Relaxed structures from a DFT study of the ligand transfer F* + SiHCl(CH3)2 → H* + SiFCl(CH3)2, which hands H to a top Ga atom (originally bonded to 3 F and 2 O) on fluorinated β-Ga2O3(010), with 11.6 F per nm²

They can include metastable forms and reference structures, such as a clean host or a free molecule. Learned potentials proposed many of the starting structures, and made any amorphous part.

A slab (C2ClF32Ga48H7O56Si), relaxed in r2SCAN+rVV10 with the first 48 atoms held:
147
Lattice="11.595 0 0 -2.9132 11.8541 0 0 0 27.5" pbc="T T F"
F 0.421 1.846 6.002
F 6.207 1.847 6.006
F 2.45 10.017 6.001
F 8.243 10.016 6
F 1.438 5.93 6.186
F 7.235 5.929 6.186
F 4.337 5.929 6.371
F 10.134 5.93 6.371
Ga 0.072 5.023 7.224
Ga 5.868 5.022 7.224
Ga 2.802 6.839 7.224
Ga 8.6 6.838 7.224
F 1.545 0.019 7.572
F 7.342 0.02 7.572
Ga 1.18 1.976 7.566
Ga 6.975 1.976 7.567
O 1.456 3.825 7.609
F 4.438 3.794 7.647
O 7.253 3.825 7.608
F 10.237 3.793 7.646
O 1.418 8.035 7.608
O 7.216 8.034 7.609
F -1.565 8.067 7.646
F 4.232 8.066 7.645
Ga 1.692 9.885 7.566
Ga 7.489 9.884 7.566
F 1.327 11.842 7.574
F 7.126 11.844 7.573
O 0.003 5.939 8.832
O 2.871 5.923 8.832
O 5.801 5.938 8.832
O 8.669 5.922 8.832
O 2.711 2.022 8.922
O 8.508 2.022 8.923
Ga 2.882 4.02 8.894
Ga 8.68 4.019 8.893
Ga -0.009 7.841 8.893
Ga 5.79 7.84 8.894
O 0.161 9.838 8.921
O 5.959 9.839 8.92
Ga 4.268 1.071 9.055
Ga 10.066 1.071 9.054
O 0.104 1.823 9.086
O 5.9 1.823 9.087
O 2.77 10.037 9.085
O 8.567 10.038 9.085
Ga -1.396 10.79 9.053
Ga 4.402 10.79 9.053
Ga 5.765 4.846 10.318
Ga -0.034 4.85 10.321
Ga 2.906 7.015 10.319
Ga 8.71 7.011 10.322
O 4.158 3.97 10.37
O 9.957 3.97 10.373
O -1.283 7.896 10.375
O 4.513 7.892 10.375
O 1.539 3.849 10.469
O 7.335 3.845 10.47
O 1.338 8.022 10.471
O 7.134 8.008 10.468
O 4.265 0.074 10.607
O 10.065 0.056 10.586
Ga 1.345 1.856 10.561
Ga 7.135 1.853 10.563
Ga 1.531 10.016 10.567
Ga 7.331 9.999 10.56
O -1.394 11.799 10.586
O 4.412 11.797 10.585
Ga 2.985 4.077 11.882
Ga 8.785 4.071 11.889
O 0.065 5.882 11.855
O 5.865 5.865 11.861
O 2.812 5.993 11.861
O 8.608 5.985 11.861
Ga -0.106 7.798 11.894
Ga 5.688 7.777 11.889
O 2.791 2.083 11.99
O 8.592 2.082 11.98
O 0.086 9.788 11.991
O 5.883 9.766 11.984
Ga 10.162 1.078 12.126
O 0.169 1.964 12.076
O 5.97 1.951 12.083
O 2.693 9.925 12.092
O 8.503 9.887 12.076
Ga -1.492 10.777 12.126
Ga 4.314 10.775 12.126
Ga 4.362 1.073 12.179
O 4.222 4.109 13.361
O 10.024 4.118 13.368
Ga 5.861 4.845 13.387
Ga 0.055 4.878 13.388
Ga 2.813 7.015 13.389
Ga 8.618 6.988 13.398
O -1.348 7.741 13.37
O 4.459 7.733 13.374
O 1.608 3.926 13.51
O 7.423 3.907 13.524
O 7.061 7.937 13.534
O 1.256 7.956 13.526
O 1.453 0.009 13.614
O 7.291 -0.001 13.614
Ga 1.443 1.912 13.555
Ga 7.251 1.898 13.556
Ga 7.228 9.94 13.556
Ga 1.434 9.979 13.591
O 7.221 11.841 13.614
O 4.33 0.034 13.717
F -0.112 2.148 14.805
O 8.679 2.103 14.841
F 5.72 2.151 14.786
Ga 3.111 3.972 14.849
O 0 9.748 14.846
F 2.999 9.683 14.785
F 8.782 9.709 14.809
O 2.834 2.133 14.856
Ga 8.944 3.952 14.88
F 0.092 5.94 14.883
F 2.776 5.928 14.871
F 5.894 5.912 14.879
F 8.586 5.913 14.886
Ga -0.265 7.905 14.882
Ga 5.546 7.884 14.884
O 5.816 9.733 14.854
Ga 10.067 0.905 15.22
Ga -1.393 10.943 15.219
Ga 4.444 10.931 15.224
Ga 4.249 0.979 15.351
F 11.577 0.001 16.075
F 3.017 11.804 16.08
F -0.114 11.839 16.288
F 5.832 11.85 16.269
F 3.869 4.157 16.429
F 9.66 4.085 16.47
F 4.863 7.713 16.482
F -0.998 7.755 16.46
H 4.414 1.681 16.967
H 7.253 2.598 16.996
H 6.27 4.099 16.983
C 6.601 3.249 17.582
Si 5.145 2.301 18.192
H 7.179 3.622 18.431
H 3.608 4.114 18.789
Cl 5.768 0.617 19.187
C 3.868 3.147 19.213
H 2.968 2.535 19.29
H 4.265 3.282 20.222

A slab (C2ClF32Ga48H7O56Si), relaxed in r2SCAN+rVV10 with the first 48 atoms held:
147
Lattice="11.595 0 0 -2.9132 11.8541 0 0 0 27.5" pbc="T T F"
F 0.421 1.846 6.002
F 6.207 1.847 6.006
F 2.45 10.017 6.001
F 8.243 10.016 6
F 1.438 5.93 6.186
F 7.235 5.929 6.186
F 4.337 5.929 6.371
F 10.134 5.93 6.371
Ga 0.072 5.023 7.224
Ga 5.868 5.022 7.224
Ga 2.802 6.839 7.224
Ga 8.6 6.838 7.224
F 1.545 0.019 7.572
F 7.342 0.02 7.572
Ga 1.18 1.976 7.566
Ga 6.975 1.976 7.567
O 1.456 3.825 7.609
F 4.438 3.794 7.647
O 7.253 3.825 7.608
F 10.237 3.793 7.646
O 1.418 8.035 7.608
O 7.216 8.034 7.609
F -1.565 8.067 7.646
F 4.232 8.066 7.645
Ga 1.692 9.885 7.566
Ga 7.489 9.884 7.566
F 1.327 11.842 7.574
F 7.126 11.844 7.573
O 0.003 5.939 8.832
O 2.871 5.923 8.832
O 5.801 5.938 8.832
O 8.669 5.922 8.832
O 2.711 2.022 8.922
O 8.508 2.022 8.923
Ga 2.882 4.02 8.894
Ga 8.68 4.019 8.893
Ga -0.009 7.841 8.893
Ga 5.79 7.84 8.894
O 0.161 9.838 8.921
O 5.959 9.839 8.92
Ga 4.268 1.071 9.055
Ga 10.066 1.071 9.054
O 0.104 1.823 9.086
O 5.9 1.823 9.087
O 2.77 10.037 9.085
O 8.567 10.038 9.085
Ga -1.396 10.79 9.053
Ga 4.402 10.79 9.053
Ga 5.764 4.847 10.32
Ga -0.034 4.85 10.321
Ga 2.906 7.015 10.32
Ga 8.71 7.01 10.322
O 4.158 3.97 10.371
O 9.957 3.969 10.373
O -1.282 7.896 10.375
O 4.513 7.892 10.375
O 1.539 3.849 10.468
O 7.334 3.844 10.471
O 1.338 8.022 10.472
O 7.134 8.008 10.467
O 4.265 0.074 10.608
O 10.064 0.057 10.586
Ga 1.345 1.857 10.56
Ga 7.134 1.854 10.564
Ga 1.53 10.016 10.567
Ga 7.33 9.999 10.558
O -1.393 11.801 10.584
O 4.412 11.797 10.585
Ga 2.984 4.078 11.884
Ga 8.785 4.07 11.891
O 0.062 5.882 11.855
O 5.865 5.865 11.863
O 2.812 5.994 11.861
O 8.608 5.983 11.86
Ga -0.106 7.798 11.894
Ga 5.689 7.776 11.889
O 2.791 2.082 11.992
O 8.592 2.083 11.981
O 0.087 9.789 11.99
O 5.885 9.766 11.982
Ga 10.161 1.079 12.126
O 5.971 1.948 12.087
O 0.168 1.967 12.075
O 2.692 9.928 12.091
O 8.505 9.887 12.073
Ga -1.49 10.779 12.124
Ga 4.315 10.775 12.124
Ga 4.361 1.073 12.18
O 4.223 4.105 13.36
O 10.02 4.118 13.373
Ga 5.858 4.847 13.392
Ga 0.053 4.878 13.389
Ga 2.813 7.014 13.389
Ga 8.618 6.988 13.396
O -1.348 7.743 13.368
O 4.457 7.737 13.371
O 1.609 3.929 13.508
O 7.418 3.905 13.53
O 7.061 7.937 13.527
O 1.255 7.955 13.524
O 1.455 0.012 13.612
Ga 1.439 1.917 13.553
Ga 7.251 1.895 13.56
Ga 7.233 9.939 13.551
Ga 1.436 9.978 13.591
O 4.383 11.849 13.614
O 7.226 11.841 13.612
O 4.333 0.036 13.724
F 5.724 2.131 14.8
O 8.679 2.098 14.842
F -0.114 2.153 14.805
O -0.001 9.748 14.843
F 2.998 9.687 14.779
F 8.782 9.706 14.807
O 2.821 2.14 14.86
Ga 3.118 3.978 14.858
Ga 8.935 3.951 14.882
F 0.086 5.94 14.884
F 2.772 5.929 14.873
F 5.898 5.923 14.88
F 8.587 5.916 14.884
Ga -0.265 7.904 14.881
Ga 5.544 7.884 14.881
O 5.828 9.731 14.853
Ga 10.073 0.905 15.219
Ga -1.396 10.941 15.214
Ga 4.459 10.924 15.22
Ga 4.228 0.991 15.345
F 11.584 0.002 16.073
F 3.075 11.782 16.121
F -0.119 11.831 16.288
F 5.856 11.846 16.278
F 3.947 4.152 16.395
F 9.606 4.085 16.491
F 4.835 7.743 16.471
F -0.992 7.762 16.463
H 4.418 1.618 16.957
H 7.279 2.496 17.075
H 6.231 3.944 17.172
C 6.605 3.074 17.712
Si 5.209 2.003 18.244
H 7.171 3.416 18.581
H 3.601 11.815 18.628
H 1.897 11.567 19.043
C 5.639 0.42 19.087
Cl 3.777 2.973 19.317
H 5.855 0.623 20.138

A slab (C2ClF32Ga48H7O56Si), relaxed in r2SCAN+rVV10 with the first 48 atoms held:
147
Lattice="11.595 0 0 -2.9132 11.8541 0 0 0 27.5" pbc="T T F"
F 0.421 1.846 6.002
F 6.207 1.847 6.006
F 2.45 10.017 6.001
F 8.243 10.016 6
F 1.438 5.93 6.186
F 7.235 5.929 6.186
F 4.337 5.929 6.371
F 10.134 5.93 6.371
Ga 0.072 5.023 7.224
Ga 5.868 5.022 7.224
Ga 2.802 6.839 7.224
Ga 8.6 6.838 7.224
F 1.545 0.019 7.572
F 7.342 0.02 7.572
Ga 1.18 1.976 7.566
Ga 6.975 1.976 7.567
O 1.456 3.825 7.609
F 4.438 3.794 7.647
O 7.253 3.825 7.608
F 10.237 3.793 7.646
O 1.418 8.035 7.608
O 7.216 8.034 7.609
F -1.565 8.067 7.646
F 4.232 8.066 7.645
Ga 1.692 9.885 7.566
Ga 7.489 9.884 7.566
F 1.327 11.842 7.574
F 7.126 11.844 7.573
O 0.003 5.939 8.832
O 2.871 5.923 8.832
O 5.801 5.938 8.832
O 8.669 5.922 8.832
O 2.711 2.022 8.922
O 8.508 2.022 8.923
Ga 2.882 4.02 8.894
Ga 8.68 4.019 8.893
Ga -0.009 7.841 8.893
Ga 5.79 7.84 8.894
O 0.161 9.838 8.921
O 5.959 9.839 8.92
Ga 4.268 1.071 9.055
Ga 10.066 1.071 9.054
O 0.104 1.823 9.086
O 5.9 1.823 9.087
O 2.77 10.037 9.085
O 8.567 10.038 9.085
Ga -1.396 10.79 9.053
Ga 4.402 10.79 9.053
Ga -0.034 4.85 10.321
Ga 5.764 4.847 10.321
Ga 2.906 7.014 10.319
Ga 8.71 7.011 10.322
O 4.158 3.97 10.373
O 9.956 3.97 10.373
O -1.283 7.897 10.375
O 4.513 7.891 10.374
O 1.54 3.849 10.47
O 7.335 3.845 10.471
O 1.338 8.021 10.471
O 7.133 8.007 10.467
O 4.265 0.073 10.606
O 10.065 0.057 10.586
Ga 1.345 1.858 10.56
Ga 7.134 1.854 10.565
Ga 1.531 10.014 10.566
Ga 7.329 9.999 10.558
O -1.393 11.801 10.583
O 4.411 11.797 10.586
Ga 2.988 4.077 11.889
Ga 8.783 4.072 11.89
O 0.064 5.882 11.855
O 5.862 5.863 11.866
O 2.812 5.991 11.86
O 8.607 5.985 11.861
Ga -0.108 7.797 11.894
Ga 5.688 7.776 11.888
O 2.793 2.083 11.991
O 8.591 2.082 11.981
O 0.086 9.788 11.988
O 5.883 9.768 11.981
Ga 10.162 1.08 12.127
O 0.169 1.965 12.075
O 5.971 1.951 12.088
O 2.693 9.927 12.089
O 8.502 9.886 12.074
Ga -1.493 10.776 12.119
Ga 4.314 10.777 12.128
Ga 4.363 1.073 12.176
O 4.221 4.109 13.377
O 10.025 4.115 13.363
Ga 5.859 4.848 13.398
Ga 0.055 4.877 13.387
Ga 2.812 7.015 13.386
Ga 8.615 6.987 13.398
O -1.35 7.741 13.372
O 4.454 7.742 13.365
O 1.609 3.926 13.513
O 7.422 3.909 13.528
O 7.058 7.937 13.529
O 1.253 7.956 13.521
O 1.453 0.008 13.607
O 7.291 0 13.618
Ga 1.443 1.913 13.552
Ga 7.253 1.901 13.563
Ga 7.224 9.939 13.55
Ga 1.435 9.976 13.587
O 7.226 11.842 13.615
O 4.334 0.032 13.715
F -0.107 2.145 14.808
F 5.73 2.141 14.804
O 8.681 2.104 14.843
O -0.002 9.747 14.841
F 2.994 9.686 14.777
O 5.817 9.734 14.849
F 8.774 9.703 14.811
O 2.829 2.128 14.853
Ga 8.952 3.95 14.881
Ga 3.105 3.975 14.866
F 0.091 5.941 14.881
F 2.776 5.937 14.869
F 5.886 5.929 14.883
F 8.587 5.911 14.886
Ga -0.262 7.9 14.88
Ga 5.532 7.888 14.881
Ga 10.067 0.907 15.221
Ga -1.402 10.933 15.203
Ga 4.448 10.931 15.227
Ga 4.249 0.985 15.334
F 11.589 0.003 16.079
F 3.04 11.778 16.121
F -0.127 11.825 16.284
F 5.853 11.842 16.271
F 9.714 4.088 16.447
F 3.787 4.148 16.473
F -0.968 7.767 16.473
F 4.801 7.758 16.462
H 4.495 1.688 16.905
H 1.715 1.714 17.906
H 2.312 3.351 18.262
Si 4.105 1.696 18.41
C 2.374 2.302 18.547
H 0.888 11.12 18.562
H 2.578 11.576 18.846
C 4.454 -0.001 19.037
Cl 5.469 3.02 19.137
H 2.036 2.195 19.581
H 1.371 11.824 20.116

A slab (F31Ga48HO56), relaxed in r2SCAN+rVV10 with the first 48 atoms held:
136
Lattice="11.595 0 0 -2.9132 11.8541 0 0 0 27.5" pbc="T T F"
F 0.421 1.846 6.002
F 6.207 1.847 6.006
F 2.45 10.017 6.001
F 8.243 10.016 6
F 1.438 5.93 6.186
F 7.235 5.929 6.186
F 4.337 5.929 6.371
F 10.134 5.93 6.371
Ga 0.072 5.023 7.224
Ga 5.868 5.022 7.224
Ga 2.802 6.839 7.224
Ga 8.6 6.838 7.224
F 1.545 0.019 7.572
F 7.342 0.02 7.572
Ga 1.18 1.976 7.566
Ga 6.975 1.976 7.567
O 1.456 3.825 7.609
F 4.438 3.794 7.647
O 7.253 3.825 7.608
F 10.237 3.793 7.646
O 1.418 8.035 7.608
O 7.216 8.034 7.609
F -1.565 8.067 7.646
F 4.232 8.066 7.645
Ga 1.692 9.885 7.566
Ga 7.489 9.884 7.566
F 1.327 11.842 7.574
F 7.126 11.844 7.573
O 0.003 5.939 8.832
O 2.871 5.923 8.832
O 5.801 5.938 8.832
O 8.669 5.922 8.832
O 2.711 2.022 8.922
O 8.508 2.022 8.923
Ga 2.882 4.02 8.894
Ga 8.68 4.019 8.893
Ga -0.009 7.841 8.893
Ga 5.79 7.84 8.894
O 0.161 9.838 8.921
O 5.959 9.839 8.92
Ga 4.268 1.071 9.055
Ga 10.066 1.071 9.054
O 0.104 1.823 9.086
O 5.9 1.823 9.087
O 2.77 10.037 9.085
O 8.567 10.038 9.085
Ga -1.396 10.79 9.053
Ga 4.402 10.79 9.053
Ga 5.758 4.846 10.32
Ga -0.038 4.855 10.326
Ga 2.909 7.008 10.328
Ga 8.711 7.012 10.318
O 4.148 3.975 10.378
O 9.958 3.966 10.372
O -1.281 7.899 10.371
O 4.513 7.893 10.38
O 7.331 3.846 10.468
O 1.535 3.856 10.469
O 1.345 8.029 10.484
O 7.132 8.004 10.46
Ga 7.325 9.996 10.546
O 4.269 0.074 10.61
O 10.061 0.051 10.581
Ga 1.341 1.863 10.562
Ga 7.133 1.859 10.565
Ga 1.538 10.02 10.576
O -1.391 11.803 10.581
O 4.411 11.797 10.58
O 8.626 5.976 11.846
Ga 2.97 4.079 11.898
Ga 8.785 4.06 11.891
O 0.078 5.894 11.859
O 5.85 5.856 11.871
O 2.82 6.006 11.883
Ga -0.108 7.804 11.887
Ga 5.696 7.767 11.891
O 2.773 2.082 11.987
O 8.583 2.076 11.98
O 0.084 9.79 11.994
O 5.888 9.763 11.981
Ga 10.15 1.072 12.124
O 5.97 1.939 12.08
O 0.154 1.961 12.069
O 2.688 9.939 12.136
O 8.52 9.873 12.05
Ga -1.489 10.792 12.121
Ga 4.317 10.774 12.106
Ga 4.349 1.087 12.184
O 4.219 4.084 13.364
O 10.031 4.126 13.366
Ga 5.858 4.81 13.386
Ga 0.063 4.887 13.397
Ga 2.832 7.025 13.414
Ga 8.657 6.962 13.388
O -1.319 7.745 13.373
O 4.459 7.801 13.389
O 1.609 3.927 13.506
O 7.438 3.911 13.513
O 7.084 7.89 13.479
Ga 7.279 9.916 13.512
Ga 1.413 1.907 13.559
Ga 7.219 1.894 13.58
O 1.307 8.017 13.592
Ga 1.38 10.029 13.592
O -1.532 11.848 13.622
O 4.367 11.824 13.621
O 7.168 11.824 13.602
O 4.261 0.057 13.711
F -0.124 2.124 14.793
F 5.758 2.113 14.771
O 8.667 2.104 14.84
F 8.779 9.646 14.801
O 2.785 2.129 14.857
Ga 3.126 3.959 14.877
Ga 8.951 3.953 14.879
F 2.805 5.918 14.875
F 5.902 5.895 14.877
F 8.594 5.914 14.888
F 0.121 5.965 14.875
Ga 5.611 7.819 14.869
Ga -0.239 7.932 14.898
O 5.984 9.657 14.874
O -0.012 9.787 14.869
F 2.979 10.011 15.118
Ga 4.623 10.809 15.125
Ga 10.018 0.915 15.21
Ga -1.489 10.911 15.229
Ga 4.098 0.962 15.403
F 8.388 11.784 16.09
F 8.499 0.004 16.275
F 2.354 0.036 16.397
F 3.931 4.082 16.419
F 9.705 4.076 16.445
F -1.031 7.765 16.442
F 4.766 7.777 16.397
H 4.89 0.512 16.615
